Relaxed structures from a DFT study of hexafluoroacetylacetone (enol) adsorbed on bare Rh(111)

They can include metastable forms and reference structures, such as a clean host or a free molecule. Learned potentials proposed many of the starting structures, and made any amorphous part.

A slab (C5F6H2O2Rh64), relaxed in r2SCAN+rVV10 with the first 32 atoms held:
79
Lattice="10.7142 0 0 -5.3571 9.2788 0 0 0 27" pbc="T T F"
Rh 0 1.546 5
Rh 2.679 1.546 5
Rh 5.357 1.546 5
Rh 8.036 1.546 5
Rh -1.339 3.866 5
Rh 1.339 3.866 5
Rh 4.018 3.866 5
Rh 6.696 3.866 5
Rh -2.679 6.186 5
Rh 0 6.186 5
Rh 2.679 6.186 5
Rh 5.357 6.186 5
Rh -4.018 8.506 5
Rh -1.339 8.506 5
Rh 1.339 8.506 5
Rh 4.018 8.506 5
Rh 1.339 0.773 7.187
Rh 4.018 0.773 7.187
Rh 6.696 0.773 7.187
Rh 9.375 0.773 7.187
Rh 0 3.093 7.187
Rh 2.679 3.093 7.187
Rh 5.357 3.093 7.187
Rh 8.036 3.093 7.187
Rh -1.339 5.413 7.187
Rh 1.339 5.413 7.187
Rh 4.018 5.413 7.187
Rh 6.696 5.413 7.187
Rh -2.679 7.732 7.187
Rh 0 7.732 7.187
Rh 2.679 7.732 7.187
Rh 5.357 7.732 7.187
Rh 1.329 2.326 9.329
Rh 4.015 2.319 9.327
Rh 6.691 2.325 9.333
Rh 9.36 2.334 9.332
Rh 2.672 4.646 9.328
Rh 5.36 4.646 9.33
Rh -2.676 4.657 9.341
Rh -0.006 4.652 9.343
Rh -4.002 6.956 9.343
Rh -1.337 6.951 9.346
Rh 4.011 6.963 9.338
Rh -2.675 9.27 9.328
Rh 5.352 9.276 9.328
Rh 1.319 6.95 9.36
Rh -0.022 9.259 9.371
Rh 2.636 9.266 9.373
Rh -0.026 1.556 11.477
Rh 2.653 1.584 11.474
Rh 5.358 1.583 11.482
Rh 8.026 1.56 11.487
Rh -1.35 3.849 11.476
Rh 1.344 3.844 11.48
Rh 4.027 3.863 11.474
Rh 6.694 3.89 11.489
Rh 2.726 6.178 11.479
Rh 5.363 6.19 11.48
Rh -4.069 8.543 11.476
Rh 4.01 8.522 11.484
Rh -1.411 8.572 11.495
Rh -2.681 6.236 11.622
Rh 1.332 8.514 11.563
Rh 0.052 6.137 11.668
C -2.085 6.919 13.536
O -1.82 8.26 13.477
C -0.888 6.066 13.621
C 0.447 6.596 13.658
O 0.708 7.965 13.776
H -0.204 8.38 13.811
H -1.027 5.063 14.012
F 2.739 6.169 14.133
F 1.347 4.507 14.338
F 6.432 7.313 14.369
C 1.473 5.838 14.474
F 7.251 5.314 14.629
C -3.152 6.622 14.584
F 1.338 6.123 15.774
F -2.708 6.965 15.809

A slab (C5F6H2O2Rh64), relaxed in rev-vdW-DF2 with the first 32 atoms held:
79
Lattice="10.7806 0 0 -5.3903 9.3363 0 0 0 27.1674" pbc="T T F"
Rh 0 1.556 5.031
Rh 2.696 1.556 5.031
Rh 5.39 1.556 5.031
Rh 8.086 1.556 5.031
Rh -1.347 3.89 5.031
Rh 1.347 3.89 5.031
Rh 4.043 3.89 5.031
Rh 6.737 3.89 5.031
Rh -2.696 6.224 5.031
Rh 0 6.224 5.031
Rh 2.696 6.224 5.031
Rh 5.39 6.224 5.031
Rh -4.043 8.559 5.031
Rh -1.347 8.559 5.031
Rh 1.347 8.559 5.031
Rh 4.043 8.559 5.031
Rh 1.347 0.778 7.232
Rh 4.043 0.778 7.232
Rh 6.737 0.778 7.232
Rh 9.433 0.778 7.232
Rh 0 3.112 7.232
Rh 2.696 3.112 7.232
Rh 5.39 3.112 7.232
Rh 8.086 3.112 7.232
Rh -1.347 5.447 7.232
Rh 1.347 5.447 7.232
Rh 4.043 5.447 7.232
Rh 6.738 5.447 7.232
Rh -2.696 7.78 7.232
Rh 0 7.78 7.232
Rh 2.696 7.78 7.232
Rh 5.39 7.78 7.232
Rh 1.336 2.34 9.387
Rh 4.038 2.334 9.387
Rh 6.731 2.34 9.394
Rh 9.418 2.347 9.392
Rh -2.693 4.687 9.402
Rh -0.007 4.682 9.404
Rh 2.688 4.674 9.387
Rh 5.392 4.675 9.39
Rh -4.028 6.999 9.405
Rh -1.345 6.994 9.41
Rh 1.327 6.995 9.42
Rh 4.036 7.007 9.396
Rh -2.693 9.329 9.39
Rh -0.022 9.318 9.431
Rh 2.654 9.325 9.43
Rh 5.384 9.335 9.386
Rh -0.025 1.565 11.549
Rh 2.669 1.592 11.545
Rh -1.358 3.874 11.548
Rh 1.354 3.868 11.549
Rh 4.05 3.888 11.547
Rh 2.741 6.215 11.545
Rh -4.096 8.594 11.546
Rh 5.391 1.592 11.554
Rh 8.075 1.569 11.56
Rh 6.735 3.914 11.56
Rh 5.395 6.228 11.552
Rh -1.42 8.623 11.566
Rh 1.34 8.564 11.631
Rh 4.034 8.572 11.556
Rh 0.056 6.171 11.745
Rh -2.697 6.275 11.697
C -2.084 6.96 13.627
O -1.814 8.308 13.561
C -0.883 6.104 13.702
C 0.457 6.637 13.756
O 0.71 8.013 13.865
H -0.22 8.427 13.887
H -1.024 5.096 14.103
F 2.753 6.218 14.309
F 1.347 4.541 14.483
F 6.504 7.37 14.515
C 1.469 5.885 14.61
C -3.137 6.669 14.704
F 7.326 5.351 14.759
F 1.283 6.185 15.914
F -2.655 7.014 15.928

A slab (C5F6H2O2Rh64), relaxed in vdW-DF2 with the first 32 atoms held:
79
Lattice="11.1738 0 0 -5.5869 9.6768 0 0 0 28.1583" pbc="T T F"
Rh 0 1.612 5.215
Rh 2.794 1.612 5.215
Rh 5.587 1.612 5.215
Rh 8.381 1.612 5.215
Rh -1.396 4.032 5.215
Rh 1.396 4.032 5.215
Rh 4.19 4.032 5.215
Rh 6.983 4.032 5.215
Rh -2.794 6.451 5.215
Rh 0 6.451 5.215
Rh 2.794 6.451 5.215
Rh 5.587 6.451 5.215
Rh -4.19 8.871 5.215
Rh -1.396 8.871 5.215
Rh 1.396 8.871 5.215
Rh 4.19 8.871 5.215
Rh 1.396 0.806 7.495
Rh 4.19 0.806 7.495
Rh 6.983 0.806 7.495
Rh 9.777 0.806 7.495
Rh 0 3.226 7.495
Rh 2.794 3.226 7.495
Rh 5.587 3.226 7.495
Rh 8.381 3.226 7.495
Rh -1.396 5.645 7.495
Rh 1.396 5.645 7.495
Rh 4.19 5.645 7.495
Rh 6.983 5.645 7.495
Rh -2.794 8.064 7.495
Rh 0 8.064 7.495
Rh 2.794 8.064 7.495
Rh 5.587 8.064 7.495
Rh 1.387 2.426 9.726
Rh 4.186 2.418 9.725
Rh 6.978 2.425 9.731
Rh 9.765 2.436 9.726
Rh 2.786 4.845 9.723
Rh 5.591 4.846 9.728
Rh -2.79 4.86 9.739
Rh -0.007 4.859 9.749
Rh -4.168 7.252 9.743
Rh 4.183 7.262 9.735
Rh -2.786 9.664 9.734
Rh 2.758 9.669 9.748
Rh 5.586 9.674 9.723
Rh -1.395 7.246 9.753
Rh 1.365 7.244 9.774
Rh -0.029 9.652 9.778
Rh -0.028 1.622 11.967
Rh 5.594 1.648 11.975
Rh 8.374 1.626 11.978
Rh 2.768 1.656 11.966
Rh -1.408 4.01 11.956
Rh 1.404 4.012 11.965
Rh 4.201 4.03 11.966
Rh 6.981 4.058 11.979
Rh 2.842 6.445 11.964
Rh 5.592 6.454 11.97
Rh -4.25 8.911 11.958
Rh -1.465 8.94 12.014
Rh 1.404 8.886 12.007
Rh 4.179 8.885 11.971
Rh -2.796 6.497 12.138
Rh 0.067 6.396 12.254
O -1.919 8.531 14.051
C -2.162 7.185 14.158
C -0.968 6.315 14.275
C 0.368 6.814 14.414
H -1.142 5.295 14.593
O 0.664 8.164 14.622
H -0.199 8.65 14.571
F 2.68 6.301 14.887
F 1.227 4.624 14.971
F 6.763 7.593 14.978
C 1.38 5.973 15.195
C -3.257 6.891 15.204
F 7.591 5.553 15.255
F 1.228 6.173 16.541
F -2.818 7.24 16.463
